Relaxed point defects in NbGeSb (P4/nmm)

Each is one defect in a periodic cell, named by the atoms that it adds and removes. Nearby atoms may have rearranged, and its site needn't be the most stable one. Unless it was free, the lattice is the bulk crystal's, which may come from another functional.

One interstitial H atom (Ge24HNb24Sb24), relaxed in LDA with the lattice free:
73
Lattice="7.3437 -0.0054 8.1546 0 0.0108 -16.3092 0 11.0368 -0.0075" pbc="T T T"
Nb 0.947 0.91 -14.312
Nb 0.927 4.602 -14.307
Nb 0.927 8.281 -14.309
Sb 2.761 6.438 -13.156
Sb 2.761 2.775 -13.143
Sb 2.761 10.055 -13.066
Sb 0.926 0.925 -11.286
Sb 0.923 4.601 -11.298
Sb 0.917 8.268 -11.286
Nb 2.761 6.434 -10.151
Nb 2.761 2.759 -10.149
Nb 2.761 10.115 -10.138
Ge 6.433 0.92 -8.154
Ge 2.761 4.598 -8.151
Ge 6.431 4.604 -8.153
Ge 6.43 8.275 -8.156
Ge 2.761 0.923 -8.145
Ge 0.921 2.759 -8.149
Ge 4.6 2.759 -8.149
Ge 0.927 6.437 -8.15
Ge 4.595 6.437 -8.15
Ge 2.761 8.276 -8.149
Ge 0.923 10.117 -8.15
Ge 4.599 10.117 -8.15
Nb 0.92 0.919 -6.151
Nb 4.602 0.919 -6.151
Nb 0.921 4.598 -6.155
Nb 4.6 4.598 -6.155
Nb 0.921 8.276 -6.153
Nb 4.601 8.276 -6.153
Sb 2.761 2.761 -5.011
Sb 6.438 2.757 -5.004
Sb 2.761 6.437 -5.008
Sb 6.437 6.436 -5.008
Sb 2.761 10.114 -5.014
Sb 6.435 10.113 -5.01
Sb 0.922 0.918 -3.157
Sb 4.6 0.918 -3.157
Sb 0.919 4.604 -3.159
Sb 4.602 4.604 -3.159
Sb 0.92 8.27 -3.157
Sb 4.602 8.27 -3.157
Nb 2.761 2.782 -2.03
Nb 6.428 2.756 -1.997
Nb 2.761 6.44 -2.003
Nb 6.43 6.432 -1.998
Nb 2.761 10.101 -2.017
Nb 6.433 10.115 -2.005
Ge 2.761 0.945 -0.158
Ge 6.432 0.915 0.001
Ge 0.925 2.763 0.002
Ge 4.597 2.763 0.002
Ge 2.761 4.601 -0.006
Ge 6.434 4.599 0.001
Ge 0.925 6.433 0.001
Ge 4.596 6.433 0.001
Ge 2.761 8.272 -0.003
Ge 6.435 8.27 -0.001
Ge 0.917 10.101 -0.012
Ge 4.605 10.101 -0.012
H 2.761 0.353 1.563
Nb 4.575 0.899 1.997
Nb 4.594 4.592 2.002
Nb 4.595 8.27 2
Sb 6.428 6.431 3.147
Sb 6.43 10.108 3.145
Sb 6.427 2.752 3.15
Sb 4.596 0.914 5.024
Sb 4.598 4.59 5.012
Sb 4.604 8.257 5.024
Nb 6.432 10.109 6.15
Nb 6.437 2.75 6.158
Nb 6.435 6.427 6.157
